Relaxed structures from a DFT study of the fcc Cu(001) / 7 N atoms per nm² / fcc Cu(001) junction

They can include metastable forms and reference structures, such as a clean host or a free molecule. Learned potentials proposed many of the starting structures, and made any amorphous part.

The stack (Cu126N4), relaxed in r2SCAN under constraints:
130
Lattice="7.5851 0 0 0 7.5851 0 0 0 37" pbc="T T F"
Cu 1.264 1.264 6.5
Cu 3.793 1.264 6.5
Cu 6.321 1.264 6.5
Cu 1.264 3.793 6.5
Cu 3.793 3.793 6.5
Cu 6.321 3.793 6.5
Cu 1.264 6.321 6.5
Cu 3.793 6.321 6.5
Cu 6.321 6.321 6.5
Cu 0 0 8.288
Cu 2.528 0 8.288
Cu 5.057 0 8.288
Cu 0 2.528 8.288
Cu 2.528 2.528 8.288
Cu 5.057 2.528 8.288
Cu 0 5.057 8.288
Cu 2.528 5.057 8.288
Cu 5.057 5.057 8.288
Cu 1.264 1.264 10.076
Cu 3.793 1.264 10.076
Cu 6.321 1.264 10.076
Cu 1.264 3.793 10.076
Cu 3.793 3.793 10.076
Cu 6.321 3.793 10.076
Cu 1.264 6.321 10.076
Cu 3.793 6.321 10.076
Cu 6.321 6.321 10.076
Cu 5.057 0.001 11.87
Cu 2.529 2.524 11.861
Cu 5.055 2.53 11.865
Cu 7.584 2.527 11.875
Cu 2.53 5.057 11.861
Cu 5.053 5.061 11.871
Cu 7.583 5.058 11.871
Cu 0.002 7.584 11.873
Cu 2.531 7.582 11.869
Cu 1.278 3.789 13.649
Cu 6.308 3.803 13.645
Cu 1.28 1.26 13.651
Cu 3.791 1.268 13.662
Cu 6.318 1.271 13.662
Cu 3.777 3.79 13.652
Cu 1.275 6.308 13.659
Cu 3.785 6.318 13.662
Cu 6.32 6.327 13.668
Cu 0.047 0.009 15.417
Cu 5.04 0.012 15.423
Cu 0.023 2.555 15.412
Cu 5.033 2.584 15.438
Cu 7.576 5.029 15.429
Cu 2.524 2.493 15.489
Cu 2.531 5.018 15.478
Cu 5.015 5.065 15.461
Cu 2.541 7.56 15.484
Cu 6.388 1.422 17.115
Cu 6.396 6.304 17.149
Cu 1.251 6.198 17.217
Cu 1.292 1.197 17.291
Cu 3.829 1.315 17.306
Cu 1.206 3.712 17.279
Cu 3.71 3.758 17.34
Cu 6.263 3.86 17.274
Cu 3.772 6.302 17.338
N 5.278 0.076 17.89
Cu 6.893 0.167 19.227
N 0.946 1.181 19.291
Cu 2.534 2.296 19.329
Cu 7.52 2.689 19.341
N 6.243 3.979 19.251
Cu 2.308 4.686 19.253
Cu 7.573 5.367 19.317
Cu 4.878 2.608 19.434
N 3.428 6.23 19.423
Cu 1.906 7.229 19.382
Cu 4.843 5.107 19.452
Cu 4.493 0.265 19.672
Cu 0.964 1.278 21.326
Cu 1.091 3.828 21.33
Cu 3.569 3.795 21.328
Cu 6.156 3.91 21.324
Cu 6.049 6.448 21.33
Cu 6.01 1.369 21.364
Cu 0.923 6.311 21.438
Cu 3.468 6.344 21.404
Cu 3.486 1.365 21.484
Cu 7.329 2.59 23.142
Cu 4.799 5.113 23.142
Cu 2.223 0.043 23.178
Cu 4.772 0.052 23.162
Cu 7.291 0.072 23.161
Cu 2.241 2.585 23.182
Cu 4.816 2.622 23.174
Cu 2.268 5.084 23.174
Cu 7.308 5.099 23.175
Cu 0.983 1.319 24.963
Cu 3.521 1.322 24.95
Cu 6.043 1.324 24.955
Cu 0.993 3.847 24.972
Cu 3.526 3.848 24.964
Cu 6.055 3.852 24.965
Cu 0.983 6.372 24.961
Cu 3.518 6.373 24.952
Cu 6.044 6.381 24.957
Cu 2.254 0.056 26.753
Cu 4.783 0.056 26.753
Cu 7.311 0.056 26.753
Cu 2.254 2.584 26.753
Cu 4.783 2.584 26.753
Cu 7.311 2.584 26.753
Cu 2.254 5.113 26.753
Cu 4.783 5.113 26.753
Cu 7.311 5.113 26.753
Cu 0.99 1.32 28.541
Cu 3.518 1.32 28.541
Cu 6.047 1.32 28.541
Cu 0.99 3.849 28.541
Cu 3.518 3.849 28.541
Cu 6.047 3.849 28.541
Cu 0.99 6.377 28.541
Cu 3.518 6.377 28.541
Cu 6.047 6.377 28.541
Cu 2.254 0.056 30.328
Cu 4.783 0.056 30.328
Cu 7.311 0.056 30.328
Cu 2.254 2.584 30.328
Cu 4.783 2.584 30.328
Cu 7.311 2.584 30.328
Cu 2.254 5.113 30.328
Cu 4.783 5.113 30.328
Cu 7.311 5.113 30.328

The stack (Cu125N4), relaxed in r2SCAN under constraints:
129
Lattice="7.5851 0 0 0 7.5851 0 0 0 37" pbc="T T F"
Cu 1.264 1.264 6.5
Cu 3.793 1.264 6.5
Cu 6.321 1.264 6.5
Cu 1.264 3.793 6.5
Cu 3.793 3.793 6.5
Cu 6.321 3.793 6.5
Cu 1.264 6.321 6.5
Cu 3.793 6.321 6.5
Cu 6.321 6.321 6.5
Cu 0 0 8.288
Cu 2.528 0 8.288
Cu 5.057 0 8.288
Cu 0 2.528 8.288
Cu 2.528 2.528 8.288
Cu 5.057 2.528 8.288
Cu 0 5.057 8.288
Cu 2.528 5.057 8.288
Cu 5.057 5.057 8.288
Cu 1.264 1.264 10.076
Cu 3.793 1.264 10.076
Cu 6.321 1.264 10.076
Cu 1.264 3.793 10.076
Cu 3.793 3.793 10.076
Cu 6.321 3.793 10.076
Cu 1.264 6.321 10.076
Cu 3.793 6.321 10.076
Cu 6.321 6.321 10.076
Cu 2.526 0.003 11.869
Cu 0.003 2.532 11.864
Cu 2.528 2.528 11.868
Cu 5.054 2.531 11.869
Cu 0 5.057 11.869
Cu 2.524 5.054 11.864
Cu 5.059 5.054 11.87
Cu 0.004 7.583 11.869
Cu 5.058 7.584 11.87
Cu 1.259 1.271 13.662
Cu 3.794 1.263 13.652
Cu 6.326 1.267 13.652
Cu 1.262 3.794 13.667
Cu 3.786 3.798 13.662
Cu 6.321 3.784 13.663
Cu 1.272 6.321 13.664
Cu 3.789 6.316 13.652
Cu 6.324 6.318 13.653
Cu 5.068 5.054 15.449
Cu 0.003 7.574 15.449
Cu 5.07 7.573 15.428
Cu 2.541 0.026 15.451
Cu 2.535 2.521 15.458
Cu 5.03 2.515 15.451
Cu 7.576 2.527 15.455
Cu 2.53 5.066 15.455
Cu 7.572 5.07 15.457
Cu 6.247 1.135 17.288
Cu 3.798 1.257 17.266
Cu 3.835 3.714 17.349
Cu 6.201 3.847 17.296
Cu 6.36 6.284 17.302
Cu 1.212 6.442 17.298
Cu 3.924 6.393 17.287
Cu 1.34 1.221 17.35
Cu 1.25 3.807 17.407
N 7.529 2.525 17.51
N 2.533 5.113 17.51
N 3.816 1.241 19.229
N 6.462 6.18 19.239
Cu 0.112 0.012 19.328
Cu 5.163 2.571 19.331
Cu 5.047 4.943 19.327
Cu 2.485 7.48 19.332
Cu 5.13 7.511 19.276
Cu 0.024 2.569 19.436
Cu 2.469 2.589 19.378
Cu 2.489 5.033 19.436
Cu 3.825 1.232 21.228
Cu 6.368 1.248 21.203
Cu 1.277 1.252 21.2
Cu 1.272 3.786 21.235
Cu 3.806 3.78 21.2
Cu 6.337 3.754 21.218
Cu 1.302 6.304 21.217
Cu 3.808 6.274 21.202
Cu 6.377 6.264 21.193
Cu 0.025 2.506 23
Cu 2.56 2.497 23.01
Cu 5.074 2.496 23.004
Cu 0.021 5.036 23.011
Cu 2.55 5.033 23
Cu 5.088 5.032 22.997
Cu 0.025 7.554 22.997
Cu 2.56 7.569 23.004
Cu 5.092 7.55 22.993
Cu 1.287 1.238 24.787
Cu 3.825 1.233 24.799
Cu 6.349 1.239 24.789
Cu 1.29 3.767 24.79
Cu 3.819 3.77 24.787
Cu 6.344 3.763 24.793
Cu 1.293 6.298 24.793
Cu 3.818 6.293 24.789
Cu 6.345 6.296 24.798
Cu 0.026 2.502 26.584
Cu 2.555 2.502 26.584
Cu 5.083 2.502 26.584
Cu 0.026 5.031 26.584
Cu 2.555 5.031 26.584
Cu 5.083 5.031 26.584
Cu 0.026 7.559 26.584
Cu 2.555 7.559 26.584
Cu 5.083 7.559 26.584
Cu 1.291 1.238 28.372
Cu 3.819 1.238 28.372
Cu 6.347 1.238 28.372
Cu 1.291 3.766 28.372
Cu 3.819 3.766 28.372
Cu 6.347 3.766 28.372
Cu 1.291 6.295 28.372
Cu 3.819 6.295 28.372
Cu 6.347 6.295 28.372
Cu 0.026 2.502 30.16
Cu 2.555 2.502 30.16
Cu 5.083 2.502 30.16
Cu 0.026 5.031 30.16
Cu 2.555 5.031 30.16
Cu 5.083 5.031 30.16
Cu 0.026 7.559 30.16
Cu 2.555 7.559 30.16
Cu 5.083 7.559 30.16

The stack (Cu126N4), relaxed in r2SCAN under constraints:
130
Lattice="7.5851 0 0 0 7.5851 0 0 0 37" pbc="T T F"
Cu 1.264 1.264 6.5
Cu 3.793 1.264 6.5
Cu 6.321 1.264 6.5
Cu 1.264 3.793 6.5
Cu 3.793 3.793 6.5
Cu 6.321 3.793 6.5
Cu 1.264 6.321 6.5
Cu 3.793 6.321 6.5
Cu 6.321 6.321 6.5
Cu 0 0 8.288
Cu 2.528 0 8.288
Cu 5.057 0 8.288
Cu 0 2.528 8.288
Cu 2.528 2.528 8.288
Cu 5.057 2.528 8.288
Cu 0 5.057 8.288
Cu 2.528 5.057 8.288
Cu 5.057 5.057 8.288
Cu 1.264 1.264 10.076
Cu 3.793 1.264 10.076
Cu 6.321 1.264 10.076
Cu 1.264 3.793 10.076
Cu 3.793 3.793 10.076
Cu 6.321 3.793 10.076
Cu 1.264 6.321 10.076
Cu 3.793 6.321 10.076
Cu 6.321 6.321 10.076
Cu 0.008 0.005 11.868
Cu 2.528 0.001 11.871
Cu 5.048 0.005 11.868
Cu 0.007 2.53 11.864
Cu 2.528 2.528 11.882
Cu 5.05 2.53 11.864
Cu 0.008 5.05 11.863
Cu 2.528 5.056 11.867
Cu 5.049 5.05 11.863
Cu 6.321 1.279 13.644
Cu 6.321 3.785 13.645
Cu 6.321 6.318 13.59
Cu 1.269 1.268 13.674
Cu 3.788 1.268 13.674
Cu 1.27 3.789 13.677
Cu 3.787 3.788 13.677
Cu 1.274 6.318 13.663
Cu 3.783 6.318 13.663
Cu 0.014 0.02 15.421
Cu 5.043 0.02 15.421
Cu 0.014 5.032 15.444
Cu 5.043 5.032 15.444
Cu 2.528 0.014 15.481
Cu 2.528 2.513 15.531
Cu 5.067 2.537 15.46
Cu 7.575 2.537 15.46
Cu 2.528 5.04 15.463
N 6.321 6.332 16.28
Cu 1.113 1.298 17.258
Cu 3.943 1.298 17.259
Cu 1.117 3.743 17.337
Cu 3.94 3.743 17.337
Cu 1.224 6.294 17.268
Cu 3.833 6.293 17.268
Cu 6.32 0.122 17.731
Cu 6.321 2.629 17.668
Cu 6.321 5.076 17.781
N 2.528 4.919 18.006
N 1.095 0.062 18.752
N 3.961 0.063 18.752
Cu 2.528 1.284 19.576
Cu 5.091 1.392 19.596
Cu 7.55 1.392 19.596
Cu 2.528 3.786 19.591
Cu 5.098 3.851 19.608
Cu 7.543 3.851 19.607
Cu 2.528 6.318 19.627
Cu 5.097 6.349 19.652
Cu 7.544 6.349 19.652
Cu 6.321 0.076 21.445
Cu 1.274 2.572 21.396
Cu 3.782 2.572 21.396
Cu 6.321 2.579 21.428
Cu 1.268 5.083 21.424
Cu 3.788 5.083 21.424
Cu 6.321 5.113 21.424
Cu 1.265 0.037 21.468
Cu 3.791 0.037 21.468
Cu 0.005 1.317 23.222
Cu 2.528 1.314 23.216
Cu 5.051 1.317 23.222
Cu 0.003 3.836 23.208
Cu 2.528 3.829 23.223
Cu 5.054 3.836 23.208
Cu 2.528 6.352 23.217
Cu 5.06 6.365 23.217
Cu 7.581 6.365 23.217
Cu 1.266 0.043 25.007
Cu 3.79 0.043 25.007
Cu 6.321 0.047 25.008
Cu 1.263 2.573 25.006
Cu 3.793 2.573 25.006
Cu 6.321 2.576 25.004
Cu 1.262 5.1 25.005
Cu 3.794 5.1 25.005
Cu 6.321 5.1 25.003
Cu 0 1.308 26.799
Cu 2.528 1.308 26.799
Cu 5.056 1.308 26.799
Cu 0 3.837 26.799
Cu 2.528 3.837 26.799
Cu 5.056 3.837 26.799
Cu 0 6.365 26.799
Cu 2.528 6.365 26.799
Cu 5.056 6.365 26.799
Cu 1.264 0.044 28.586
Cu 3.792 0.044 28.586
Cu 6.321 0.044 28.586
Cu 1.264 2.573 28.586
Cu 3.792 2.573 28.586
Cu 6.321 2.573 28.586
Cu 1.264 5.101 28.586
Cu 3.792 5.101 28.586
Cu 6.321 5.101 28.586
Cu 0 1.308 30.374
Cu 2.528 1.308 30.374
Cu 5.056 1.308 30.374
Cu 0 3.837 30.374
Cu 2.528 3.837 30.374
Cu 5.056 3.837 30.374
Cu 0 6.365 30.374
Cu 2.528 6.365 30.374
Cu 5.056 6.365 30.374

The stack (Cu124N4), relaxed in r2SCAN under constraints:
128
Lattice="7.5851 0 0 0 7.5851 0 0 0 37" pbc="T T F"
Cu 1.264 1.264 6.5
Cu 3.793 1.264 6.5
Cu 6.321 1.264 6.5
Cu 1.264 3.793 6.5
Cu 3.793 3.793 6.5
Cu 6.321 3.793 6.5
Cu 1.264 6.321 6.5
Cu 3.793 6.321 6.5
Cu 6.321 6.321 6.5
Cu 0 0 8.288
Cu 2.528 0 8.288
Cu 5.057 0 8.288
Cu 0 2.528 8.288
Cu 2.528 2.528 8.288
Cu 5.057 2.528 8.288
Cu 0 5.057 8.288
Cu 2.528 5.057 8.288
Cu 5.057 5.057 8.288
Cu 1.264 1.264 10.076
Cu 3.793 1.264 10.076
Cu 6.321 1.264 10.076
Cu 1.264 3.793 10.076
Cu 3.793 3.793 10.076
Cu 6.321 3.793 10.076
Cu 1.264 6.321 10.076
Cu 3.793 6.321 10.076
Cu 6.321 6.321 10.076
Cu 5.054 0.001 11.867
Cu 2.534 2.532 11.865
Cu 5.055 2.529 11.875
Cu 7.582 2.526 11.874
Cu 0.003 5.057 11.862
Cu 2.533 5.056 11.862
Cu 5.057 5.062 11.863
Cu 2.527 7.579 11.874
Cu 7.58 7.583 11.87
Cu 1.281 3.787 13.644
Cu 1.257 1.262 13.654
Cu 3.778 1.27 13.655
Cu 6.311 1.261 13.664
Cu 3.811 3.813 13.672
Cu 6.322 3.806 13.653
Cu 1.259 6.307 13.658
Cu 3.796 6.312 13.672
Cu 6.317 6.316 13.663
Cu 5.041 0.025 15.445
Cu 5.057 2.548 15.448
Cu 7.584 2.535 15.418
Cu 2.541 2.563 15.446
Cu 0.044 5.03 15.433
Cu 2.488 7.571 15.403
Cu 2.536 5.025 15.488
Cu 5.115 5.081 15.496
Cu 7.523 7.548 15.457
Cu 6.275 1.322 17.204
Cu 1.142 1.354 17.221
Cu 3.76 1.33 17.253
Cu 6.511 3.765 17.323
Cu 3.865 3.736 17.377
Cu 1.348 3.751 17.351
Cu 1.026 6.154 17.388
Cu 3.781 6.278 17.36
N 2.392 7.52 17.381
N 5.326 5.258 17.501
Cu 6.176 6.754 18.358
N 6.402 0.872 19.102
Cu 0.073 2.346 19.225
Cu 5.023 2.263 19.218
Cu 2.556 2.499 19.23
Cu 2.443 7.522 19.216
Cu 0.047 4.842 19.315
Cu 2.516 4.938 19.261
Cu 5.053 4.764 19.376
Cu 6.347 0.979 21.043
N 2.544 7.432 21.043
Cu 6.342 3.537 21.127
Cu 1.267 3.647 21.121
Cu 3.82 3.622 21.134
Cu 6.335 6.045 21.115
Cu 1.185 6.093 21.142
Cu 3.885 6.077 21.134
Cu 1.229 1.236 21.157
Cu 3.877 1.205 21.155
Cu 5.107 7.394 22.939
Cu 7.568 7.402 22.942
Cu 5.099 2.332 22.958
Cu 7.581 2.344 22.959
Cu 2.546 2.4 22.976
Cu 0.007 4.859 22.954
Cu 2.54 4.871 22.965
Cu 5.08 4.853 22.95
Cu 2.542 7.427 23.021
Cu 3.815 6.141 24.749
Cu 1.275 1.091 24.759
Cu 3.814 1.088 24.757
Cu 6.337 1.074 24.761
Cu 1.274 3.617 24.758
Cu 3.816 3.615 24.751
Cu 6.337 3.609 24.756
Cu 1.273 6.144 24.752
Cu 6.335 6.132 24.752
Cu 0.016 2.348 26.548
Cu 2.544 2.348 26.548
Cu 5.073 2.348 26.548
Cu 0.016 4.877 26.548
Cu 2.544 4.877 26.548
Cu 5.073 4.877 26.548
Cu 0.016 7.405 26.548
Cu 2.544 7.405 26.548
Cu 5.073 7.405 26.548
Cu 1.28 1.084 28.336
Cu 3.808 1.084 28.336
Cu 6.337 1.084 28.336
Cu 1.28 3.612 28.336
Cu 3.808 3.612 28.336
Cu 6.337 3.612 28.336
Cu 1.28 6.141 28.336
Cu 3.808 6.141 28.336
Cu 6.337 6.141 28.336
Cu 0.016 2.348 30.124
Cu 2.544 2.348 30.124
Cu 5.073 2.348 30.124
Cu 0.016 4.877 30.124
Cu 2.544 4.877 30.124
Cu 5.073 4.877 30.124
Cu 0.016 7.405 30.124
Cu 2.544 7.405 30.124
Cu 5.073 7.405 30.124

The stack (Cu125N4), relaxed in r2SCAN under constraints:
129
Lattice="7.5851 0 0 0 7.5851 0 0 0 37" pbc="T T F"
Cu 1.264 1.264 6.5
Cu 3.793 1.264 6.5
Cu 6.321 1.264 6.5
Cu 1.264 3.793 6.5
Cu 3.793 3.793 6.5
Cu 6.321 3.793 6.5
Cu 1.264 6.321 6.5
Cu 3.793 6.321 6.5
Cu 6.321 6.321 6.5
Cu 0 0 8.288
Cu 2.528 0 8.288
Cu 5.057 0 8.288
Cu 0 2.528 8.288
Cu 2.528 2.528 8.288
Cu 5.057 2.528 8.288
Cu 0 5.057 8.288
Cu 2.528 5.057 8.288
Cu 5.057 5.057 8.288
Cu 1.264 1.264 10.076
Cu 3.793 1.264 10.076
Cu 6.321 1.264 10.076
Cu 1.264 3.793 10.076
Cu 3.793 3.793 10.076
Cu 6.321 3.793 10.076
Cu 1.264 6.321 10.076
Cu 3.793 6.321 10.076
Cu 6.321 6.321 10.076
Cu 0.006 0.001 11.87
Cu 2.534 0.003 11.87
Cu 0 2.523 11.878
Cu 2.53 2.524 11.873
Cu 5.05 2.524 11.867
Cu 2.53 5.065 11.859
Cu 5.052 5.058 11.865
Cu 7.58 5.06 11.867
Cu 5.057 7.58 11.869
Cu 1.264 3.809 13.642
Cu 6.295 3.782 13.636
Cu 1.277 1.265 13.67
Cu 3.811 1.254 13.669
Cu 6.322 1.252 13.668
Cu 3.774 3.805 13.654
Cu 1.275 6.324 13.66
Cu 3.795 6.318 13.683
Cu 6.32 6.323 13.659
Cu 2.531 2.554 15.43
Cu 7.568 2.557 15.412
Cu 7.533 5.046 15.403
Cu 2.558 0.02 15.48
Cu 5.024 2.537 15.452
Cu 5.044 5.016 15.468
Cu 2.482 5.083 15.479
Cu 5.109 7.547 15.474
Cu 0.083 7.562 15.457
Cu 6.453 1.31 17.191
Cu 1.334 1.42 17.181
Cu 3.82 1.297 17.296
Cu 1.021 3.849 17.294
Cu 6.17 3.762 17.297
Cu 6.563 6.2 17.332
Cu 3.656 3.674 17.416
Cu 3.87 6.247 17.381
N 2.358 5.184 17.488
N 5.185 7.534 17.595
Cu 1.481 6.752 18.103
N 1.198 0.856 19.07
Cu 7.562 2.324 19.217
Cu 2.524 2.264 19.345
N 6.277 3.674 19.254
Cu 4.893 2.37 19.37
Cu 2.487 4.846 19.445
Cu 0.016 5.02 19.399
Cu 4.94 5.05 19.419
Cu 4.768 7.496 19.488
Cu 7.231 7.416 19.57
Cu 1.167 1.08 21.182
Cu 1.193 3.623 21.222
Cu 3.679 3.638 21.229
Cu 1.151 6.146 21.248
Cu 3.665 1.132 21.286
Cu 6.146 1.143 21.293
Cu 6.232 3.649 21.261
Cu 3.641 6.179 21.268
Cu 6.143 6.183 21.309
Cu 2.396 2.367 23.037
Cu 7.482 2.374 23.03
Cu 2.407 4.901 23.038
Cu 7.466 4.898 23.042
Cu 2.388 7.436 23.042
Cu 7.468 7.443 23.02
Cu 4.936 2.405 23.065
Cu 4.931 4.894 23.064
Cu 4.909 7.443 23.065
Cu 1.134 1.113 24.842
Cu 3.663 1.118 24.839
Cu 6.199 1.115 24.83
Cu 1.143 3.642 24.835
Cu 3.66 3.642 24.838
Cu 6.208 3.641 24.845
Cu 1.135 6.169 24.831
Cu 3.662 6.171 24.836
Cu 6.199 6.177 24.824
Cu 2.403 2.379 26.628
Cu 4.931 2.379 26.628
Cu 7.459 2.379 26.628
Cu 2.403 4.907 26.628
Cu 4.931 4.907 26.628
Cu 7.459 4.907 26.628
Cu 2.403 7.436 26.628
Cu 4.931 7.436 26.628
Cu 7.459 7.436 26.628
Cu 1.138 1.115 28.416
Cu 3.667 1.115 28.416
Cu 6.195 1.115 28.416
Cu 1.138 3.643 28.416
Cu 3.667 3.643 28.416
Cu 6.195 3.643 28.416
Cu 1.138 6.171 28.416
Cu 3.667 6.171 28.416
Cu 6.195 6.171 28.416
Cu 2.403 2.379 30.204
Cu 4.931 2.379 30.204
Cu 7.459 2.379 30.204
Cu 2.403 4.907 30.204
Cu 4.931 4.907 30.204
Cu 7.459 4.907 30.204
Cu 2.403 7.436 30.204
Cu 4.931 7.436 30.204
Cu 7.459 7.436 30.204

The stack (Cu126N4), relaxed in r2SCAN under constraints:
130
Lattice="7.5851 0 0 0 7.5851 0 0 0 37" pbc="T T F"
Cu 1.264 1.264 6.5
Cu 3.793 1.264 6.5
Cu 6.321 1.264 6.5
Cu 1.264 3.793 6.5
Cu 3.793 3.793 6.5
Cu 6.321 3.793 6.5
Cu 1.264 6.321 6.5
Cu 3.793 6.321 6.5
Cu 6.321 6.321 6.5
Cu 0 0 8.288
Cu 2.528 0 8.288
Cu 5.057 0 8.288
Cu 0 2.528 8.288
Cu 2.528 2.528 8.288
Cu 5.057 2.528 8.288
Cu 0 5.057 8.288
Cu 2.528 5.057 8.288
Cu 5.057 5.057 8.288
Cu 1.264 1.264 10.076
Cu 3.793 1.264 10.076
Cu 6.321 1.264 10.076
Cu 1.264 3.793 10.076
Cu 3.793 3.793 10.076
Cu 6.321 3.793 10.076
Cu 1.264 6.321 10.076
Cu 3.793 6.321 10.076
Cu 6.321 6.321 10.076
Cu 0.001 0.002 11.865
Cu 5.056 0 11.866
Cu 0.001 2.527 11.865
Cu 2.529 2.531 11.868
Cu 5.056 2.53 11.866
Cu 2.529 5.057 11.87
Cu 5.053 5.057 11.868
Cu 7.582 5.057 11.866
Cu 2.529 7.583 11.868
Cu 3.799 1.265 13.647
Cu 6.312 3.788 13.649
Cu 6.312 6.328 13.649
Cu 1.275 1.265 13.652
Cu 6.314 1.265 13.654
Cu 1.264 3.797 13.654
Cu 3.793 3.79 13.662
Cu 1.264 6.319 13.654
Cu 3.793 6.326 13.662
Cu 0.006 0.003 15.401
Cu 2.545 0.007 15.446
Cu 0.005 2.529 15.4
Cu 2.545 2.525 15.445
Cu 2.517 5.059 15.443
Cu 5.05 5.059 15.44
Cu 7.553 5.058 15.423
Cu 5.055 0.012 15.473
Cu 5.055 2.519 15.472
Cu 1.307 1.268 17.24
Cu 1.281 3.836 17.212
Cu 1.28 6.282 17.214
Cu 3.838 1.266 17.277
Cu 6.341 1.268 17.293
Cu 3.778 3.836 17.258
Cu 6.236 3.829 17.268
Cu 3.779 6.282 17.258
Cu 6.239 6.29 17.269
N 7.568 2.703 18.114
N 7.569 7.422 18.11
N 2.712 1.267 18.868
Cu 2.554 5.059 19.082
Cu 7.506 5.055 19.132
Cu 5 5.06 19.195
Cu 3.89 2.68 19.527
Cu 3.891 7.44 19.526
Cu 1.336 2.574 19.596
Cu 6.332 2.682 19.606
Cu 6.334 7.437 19.604
Cu 1.336 7.547 19.595
N 1.298 5.063 20.581
Cu 5.118 1.268 21.331
Cu 0.033 1.269 21.381
Cu 2.591 1.269 21.396
Cu 0.025 3.785 21.442
Cu 2.599 3.785 21.416
Cu 5.094 3.808 21.402
Cu 0.026 6.339 21.441
Cu 2.6 6.339 21.416
Cu 5.094 6.314 21.402
Cu 1.313 0.015 23.196
Cu 3.843 0.01 23.183
Cu 6.362 0.01 23.186
Cu 1.313 2.525 23.196
Cu 3.842 2.529 23.183
Cu 6.362 2.529 23.186
Cu 3.847 5.062 23.215
Cu 6.351 5.062 23.217
Cu 1.314 5.062 23.27
Cu 0.045 1.27 24.987
Cu 2.575 1.27 24.99
Cu 5.102 1.27 24.976
Cu 0.041 3.79 24.99
Cu 2.58 3.79 24.995
Cu 5.101 3.792 24.995
Cu 0.041 6.335 24.99
Cu 2.58 6.335 24.995
Cu 5.101 6.333 24.995
Cu 1.31 0.006 26.781
Cu 3.838 0.006 26.781
Cu 6.366 0.006 26.781
Cu 1.31 2.535 26.781
Cu 3.838 2.535 26.781
Cu 6.366 2.535 26.781
Cu 1.31 5.063 26.781
Cu 3.838 5.063 26.781
Cu 6.366 5.063 26.781
Cu 0.045 1.271 28.569
Cu 2.574 1.271 28.569
Cu 5.102 1.271 28.569
Cu 0.045 3.799 28.569
Cu 2.574 3.799 28.569
Cu 5.102 3.799 28.569
Cu 0.045 6.327 28.569
Cu 2.574 6.327 28.569
Cu 5.102 6.327 28.569
Cu 1.31 0.006 30.356
Cu 3.838 0.006 30.356
Cu 6.366 0.006 30.356
Cu 1.31 2.535 30.356
Cu 3.838 2.535 30.356
Cu 6.366 2.535 30.356
Cu 1.31 5.063 30.356
Cu 3.838 5.063 30.356
Cu 6.366 5.063 30.356

The stack (Cu123N4), relaxed in r2SCAN under constraints:
127
Lattice="7.5851 0 0 0 7.5851 0 0 0 37" pbc="T T F"
Cu 1.264 1.264 6.5
Cu 3.793 1.264 6.5
Cu 6.321 1.264 6.5
Cu 1.264 3.793 6.5
Cu 3.793 3.793 6.5
Cu 6.321 3.793 6.5
Cu 1.264 6.321 6.5
Cu 3.793 6.321 6.5
Cu 6.321 6.321 6.5
Cu 0 0 8.288
Cu 2.528 0 8.288
Cu 5.057 0 8.288
Cu 0 2.528 8.288
Cu 2.528 2.528 8.288
Cu 5.057 2.528 8.288
Cu 0 5.057 8.288
Cu 2.528 5.057 8.288
Cu 5.057 5.057 8.288
Cu 1.264 1.264 10.076
Cu 3.793 1.264 10.076
Cu 6.321 1.264 10.076
Cu 1.264 3.793 10.076
Cu 3.793 3.793 10.076
Cu 6.321 3.793 10.076
Cu 1.264 6.321 10.076
Cu 3.793 6.321 10.076
Cu 6.321 6.321 10.076
Cu 7.582 0.005 11.869
Cu 2.532 2.531 11.868
Cu 5.064 2.522 11.864
Cu 7.583 2.532 11.868
Cu 2.537 5.061 11.875
Cu 5.053 5.054 11.872
Cu 7.572 5.062 11.861
Cu 2.532 7.583 11.88
Cu 5.056 7.576 11.863
Cu 1.275 1.283 13.64
Cu 1.253 3.832 13.634
Cu 3.811 1.253 13.664
Cu 6.313 1.256 13.666
Cu 3.81 3.761 13.66
Cu 6.312 3.786 13.672
Cu 1.249 6.325 13.651
Cu 3.794 6.312 13.682
Cu 6.314 6.32 13.669
Cu 2.528 0.033 15.43
Cu 0.004 0.07 15.416
Cu 0.043 2.561 15.406
Cu 2.52 2.554 15.407
Cu 2.515 5.046 15.424
Cu 5.08 2.395 15.508
Cu 5.038 5 15.459
Cu 7.54 5.118 15.47
Cu 5.071 7.508 15.49
Cu 3.697 6.247 17.128
Cu 1.291 1.367 17.157
Cu 1.249 6.474 17.243
Cu 6.416 3.62 17.333
Cu 3.76 3.653 17.258
Cu 1.369 3.883 17.344
N 5.137 2.293 17.458
N 7.406 5.205 17.461
Cu 4.932 0.628 18.236
Cu 5.859 5.933 18.284
N 1.274 1.298 19.049
N 4.234 6.576 19.011
Cu 2.652 0.045 19.133
Cu 2.86 5.071 19.196
Cu 2.606 2.695 19.278
Cu 7.495 7.579 19.252
Cu 7.568 2.669 19.358
Cu 5.098 2.837 19.353
Cu 0.298 5.105 19.373
Cu 4.014 6.439 21.009
Cu 1.36 1.33 21.096
Cu 3.9 1.394 21.069
Cu 6.364 1.353 21.082
Cu 1.424 3.9 21.136
Cu 6.435 3.915 21.133
Cu 1.443 6.394 21.1
Cu 6.487 6.389 21.097
Cu 3.909 3.906 21.154
Cu 0.125 0.096 22.875
Cu 2.674 0.094 22.866
Cu 5.181 0.094 22.866
Cu 0.126 2.612 22.887
Cu 2.637 2.609 22.902
Cu 5.174 2.623 22.885
Cu 0.142 5.152 22.894
Cu 2.689 5.181 22.893
Cu 5.19 5.176 22.895
Cu 1.391 1.351 24.678
Cu 3.923 1.36 24.679
Cu 6.445 1.36 24.67
Cu 1.398 3.893 24.671
Cu 3.923 3.889 24.674
Cu 6.451 3.888 24.668
Cu 1.399 6.421 24.674
Cu 3.928 6.427 24.689
Cu 6.457 6.422 24.678
Cu 0.131 0.098 26.469
Cu 2.66 0.098 26.469
Cu 5.188 0.098 26.469
Cu 0.131 2.626 26.469
Cu 2.66 2.626 26.469
Cu 5.188 2.626 26.469
Cu 0.131 5.155 26.469
Cu 2.66 5.155 26.469
Cu 5.188 5.155 26.469
Cu 1.395 1.362 28.257
Cu 3.924 1.362 28.257
Cu 6.452 1.362 28.257
Cu 1.395 3.89 28.257
Cu 3.924 3.89 28.257
Cu 6.452 3.89 28.257
Cu 1.395 6.419 28.257
Cu 3.924 6.419 28.257
Cu 6.452 6.419 28.257
Cu 0.131 0.098 30.045
Cu 2.66 0.098 30.045
Cu 5.188 0.098 30.045
Cu 0.131 2.626 30.045
Cu 2.66 2.626 30.045
Cu 5.188 2.626 30.045
Cu 0.131 5.155 30.045
Cu 2.66 5.155 30.045
Cu 5.188 5.155 30.045
